Relaxed surfaces of DyOCl (P4/nmm)

Miller indices refer to the conventional cell with roughly a = 3.9 Å, c = 6.6 Å. A slab's termination, or an adsorbate's site, needn't be the most stable one. Unless it was free, the lattice is the bulk crystal's, which may come from another functional.

A (001) slab (4 Cl, 4 Dy and 4 O atoms), relaxed in r2SCAN:
12
Lattice="3.8753 0 0 0 3.8753 0 0 0 26.9727" pbc="T T F"
Cl 2.906 2.906 7.578
Dy 0.969 0.969 9.035
O 2.906 0.969 10.147
O 0.969 2.906 10.147
Dy 2.906 2.906 11.263
Cl 0.969 0.969 12.617
Cl 2.906 2.906 14.355
Dy 0.969 0.969 15.71
O 2.906 0.969 16.826
O 0.969 2.906 16.826
Dy 2.906 2.906 17.938
Cl 0.969 0.969 19.394

A (102) slab (10 Cl, 10 Dy and 10 O atoms), relaxed in r2SCAN with the first 8 atoms held:
30
Lattice="3.8753 0 0 0 10.2361 0 0 0 26.7311" pbc="T T F"
O 0.969 5.101 11.467
O 2.906 3.634 12.733
Dy 2.906 1.436 13.151
Cl 2.906 6.717 13.34
Cl 0.969 9.32 13.391
Dy 0.969 4.365 13.58
O 0.969 2.167 13.998
O 2.906 0.7 15.264
Cl 0.969 6.44 6.637
O 2.906 9.875 7.823
Dy 2.906 7.697 8.087
Cl 2.906 2.783 8.403
Dy 0.969 0.26 8.666
O 0.969 8.322 9.055
O 2.906 6.551 10.078
Dy 2.906 4.364 10.654
Cl 0.969 2.013 10.942
Cl 2.906 9.68 10.936
Dy 0.969 7.326 11.022
Dy 2.906 8.711 15.709
Cl 2.906 3.788 15.789
Cl 0.969 6.357 15.795
Dy 0.969 1.437 16.077
O 0.969 9.486 16.653
O 2.906 7.715 17.677
Dy 2.906 5.541 18.065
Cl 0.969 3.017 18.328
Dy 0.969 8.34 18.644
O 0.969 6.161 18.908
Cl 2.906 9.596 20.094

A (311) slab (18 Cl, 18 Dy and 18 O atoms), relaxed in r2SCAN:
54
Lattice="7.7281 0 0 -1.8982 10.7792 0 0 0 26.1886" pbc="T T F"
Cl 1.538 5.656 7.07
O 6.684 0.249 7.583
Cl 2.867 1.021 7.569
Dy 3.092 10.114 8.179
Dy 2.264 3.588 8.531
Cl -1.168 8.383 8.702
O 0.432 2.675 8.853
O 3.11 8.048 8.854
Dy 0.205 0.516 9.178
Cl 4.871 4.402 9.169
Dy 1.311 7.062 9.431
O 1.486 4.91 10.064
O 4.174 10.298 10.061
Cl 1.15 9.851 10.406
Dy -0.474 3.747 10.493
Dy 4.296 8.206 10.703
Cl 2.782 2.223 10.97
O 7.166 1.665 11.209
O 2.448 7.07 11.33
Cl -0.878 6.504 11.364
Dy 5.232 0.657 11.772
Dy 2.438 4.991 12.128
Cl -1.258 9.609 12.434
Cl 5.154 3.609 12.545
O 0.56 3.887 12.5
O 3.409 9.308 12.481
Dy 1.498 8.336 12.997
Dy 0.445 1.759 13.192
Cl 4.518 6.486 13.644
O 6.263 0.786 13.708
O 1.384 6.208 13.689
Cl 3.202 0.486 13.754
Dy -0.494 5.103 14.061
Dy 4.44 9.438 14.416
Cl 2.821 3.591 14.825
O -0.505 3.025 14.859
O 2.506 8.43 14.98
Cl -0.838 7.872 15.219
Dy 5.375 1.889 15.485
Dy 2.418 6.348 15.695
Cl 0.794 0.244 15.782
O 0.457 5.185 16.124
O 3.6 10.576 16.127
Dy 0.633 3.033 16.758
Cl 4.801 5.693 17.019
Dy 1.738 9.579 17.011
O 6.562 2.046 17.334
O 1.511 7.42 17.336
Cl 3.111 1.711 17.487
Dy -0.32 6.507 17.658
Dy 4.682 10.76 18.01
Cl -0.924 9.074 18.619
O 2.987 9.846 18.605
Cl 0.405 4.439 19.119

A (100) slab (8 Cl, 8 Dy and 8 O atoms), relaxed in r2SCAN:
24
Lattice="3.8753 0 0 0 6.6862 0 0 0 28.9036" pbc="T T F"
Cl 0.969 2.376 7.588
O 2.906 6.122 7.645
Dy 0.969 5.172 7.937
Dy 2.906 0.897 9.411
O 0.969 6.518 9.593
Cl 2.906 3.991 9.763
O 2.906 6.611 11.49
Cl 0.969 2.359 11.612
Dy 0.969 5.491 11.628
Dy 2.906 1.094 13.418
Cl 2.906 4.203 13.496
O 0.969 6.647 13.493
O 2.906 0.039 15.411
Cl 0.969 2.484 15.408
Dy 0.969 5.592 15.486
Dy 2.906 1.195 17.275
Cl 2.906 4.327 17.292
O 0.969 0.075 17.413
Cl 0.969 2.696 19.141
O 2.906 0.168 19.311
Dy 0.969 5.789 19.492
Dy 2.906 1.514 20.967
O 0.969 0.564 21.259
Cl 2.906 4.31 21.316

A (201) slab (12 Cl, 12 Dy and 12 O atoms), relaxed in r2SCAN:
36
Lattice="3.8753 0 0 0 13.9226 0 0 0 26.9907" pbc="T T F"
Cl 2.906 1.429 7.657
Dy 2.906 4.055 8.709
O 0.969 5.054 8.672
O 2.906 12.387 8.841
Dy 0.969 13.425 9.149
Cl 2.906 7.984 9.497
Cl 0.969 2.446 10.178
Dy 2.906 10.826 10.45
O 2.906 4.942 10.651
Dy 0.969 6.04 10.722
O 0.969 11.869 10.671
Cl 2.906 0.307 11.398
Cl 0.969 9.081 11.942
Dy 2.906 3.409 12.358
O 0.969 4.539 12.508
O 2.906 11.458 12.565
Dy 0.969 12.558 12.863
Cl 2.906 6.873 13.273
Cl 0.969 1.656 13.718
Dy 2.906 9.894 14.127
O 0.969 10.994 14.426
O 2.906 3.99 14.483
Dy 0.969 5.12 14.633
Cl 2.906 13.371 15.049
Cl 0.969 8.222 15.593
Dy 2.906 2.489 16.269
O 0.969 3.587 16.339
O 2.906 10.583 16.319
Dy 0.969 11.626 16.541
Cl 2.906 6.084 16.812
Cl 0.969 0.545 17.494
Dy 2.906 9.027 17.842
O 0.969 10.065 18.149
O 2.906 3.475 18.319
Dy 0.969 4.474 18.281
Cl 0.969 7.1 19.334

A (101) slab (10 Cl, 10 Dy and 10 O atoms), relaxed in r2SCAN:
30
Lattice="3.8753 0 0 0 7.7281 0 0 0 31.3002" pbc="T T F"
Cl 2.906 0.82 7.705
O 2.906 5.296 8.114
Dy 0.969 6.231 8.667
Dy 2.906 3.345 9.224
O 0.969 4.277 9.724
Cl 0.969 1.183 10.323
Cl 2.906 6.418 11.011
O 2.906 3.366 11.452
Dy 0.969 4.321 12.018
Dy 2.906 1.424 12.574
O 0.969 2.41 13.15
Cl 0.969 7.016 13.554
Cl 2.906 4.543 14.369
O 2.906 1.419 14.817
Dy 0.969 2.383 15.382
Dy 2.906 7.198 15.918
O 0.969 0.434 16.483
Cl 0.969 5.038 16.931
Cl 2.906 2.566 17.746
O 2.906 7.171 18.15
Dy 0.969 0.429 18.727
Dy 2.906 5.26 19.282
O 0.969 6.215 19.848
Cl 0.969 3.164 20.289
Cl 2.906 0.67 20.978
O 2.906 5.304 21.576
Dy 0.969 6.236 22.076
Dy 2.906 3.35 22.633
O 0.969 4.285 23.187
Cl 0.969 1.033 23.595

A (201) slab (12 Cl, 12 Dy and 12 O atoms), relaxed in r2SCAN with the first 14 atoms held:
36
Lattice="3.8753 0 0 0 13.9226 0 0 0 26.5065" pbc="T T F"
O 0.969 5.613 11.392
O 2.906 12.574 11.392
Dy 0.969 13.649 11.704
Cl 2.906 7.988 12.081
Cl 0.969 2.698 12.565
Dy 2.906 10.96 12.942
O 2.906 5.074 13.253
O 0.969 12.035 13.253
Dy 0.969 6.149 13.565
Cl 2.906 0.488 13.942
Cl 0.969 9.12 14.426
Dy 2.906 3.459 14.803
O 0.969 4.534 15.114
O 2.906 11.496 15.114
O 2.906 13.825 7.722
Dy 0.969 0.797 8.219
Cl 2.906 9.487 8.175
Cl 0.969 3.558 8.694
Dy 2.906 12.011 9.237
O 0.969 13.014 9.511
O 2.906 6.343 9.572
Dy 0.969 7.29 9.92
Cl 2.906 1.489 10.327
Cl 0.969 10.178 10.76
Dy 2.906 4.611 10.963
Dy 0.969 12.497 15.544
Cl 2.906 6.93 15.746
Cl 0.969 1.697 16.179
Dy 2.906 9.819 16.586
O 0.969 10.765 16.934
O 2.906 4.094 16.995
Dy 0.969 5.098 17.269
Cl 2.906 13.551 17.813
Dy 2.906 2.389 18.288
Cl 0.969 7.622 18.332
O 0.969 3.284 18.784
